Relaxed structures: CoAlGe

Superlattices of CoAlGe and CoAlSi were built with (001) interfaces. Each has n planes of Ge and then n of Si, and n was varied. Indices refer to the conventional cell of the ordered crystal (P4/nmm). Each stands free: its atoms and lattice relaxed, so the two kinds of layer share one in-plane lattice. The two pure crystals are given unstrained, in the same structure.

CoAlGe (P4/nmm), spin-polarized, relaxed in SOGGA11 (VASP):
{"group": "P4/nmm", "origin": 2, "cell": {"a": 3.978, "c": 5.6}, "sites": [["Al", "2c", 0.25, 0.25, 0.7172], ["Co", "2a", 0.25, 0.75, 0], ["Ge", "2c", 0.25, 0.25, 0.2641]]}

Co2Al2SiGe (P4mm), 1 + 1 superlattice, spin-polarized, relaxed in SOGGA11 (VASP) (doubtful):
{"group": "P4mm", "cell": {"a": 3.921, "c": 5.565}, "sites": [["Al", "1a", 0, 0, 0.7127], ["Al", "1b", 0.5, 0.5, 0.295], ["Co", "2c", 0, 0.5, 0.9907], ["Ge", "1a", 0, 0, 0.2633], ["Si", "1b", 0.5, 0.5, 0.7475]]}

Co2Al2SiGe (P4/nmm), 2 + 2 superlattice, relaxed in SOGGA11 (VASP):
{"group": "P4/nmm", "origin": 2, "cell": {"a": 3.925, "c": 11.115}, "sites": [["Al", "2c", 0.25, 0.25, 0.3582], ["Al", "2c", 0.25, 0.25, 0.8506], ["Co", "2a", 0.25, 0.75, 0], ["Co", "2b", 0.25, 0.75, 0.5], ["Ge", "2c", 0.25, 0.25, 0.1329], ["Si", "2c", 0.25, 0.25, 0.6246]]}

CoAlSi (P4/nmm), relaxed in SOGGA11 (VASP):
{"group": "P4/nmm", "origin": 2, "cell": {"a": 3.881, "c": 5.503}, "sites": [["Al", "2c", 0.25, 0.25, 0.702], ["Co", "2a", 0.25, 0.75, 0], ["Si", "2c", 0.25, 0.25, 0.2498]]}
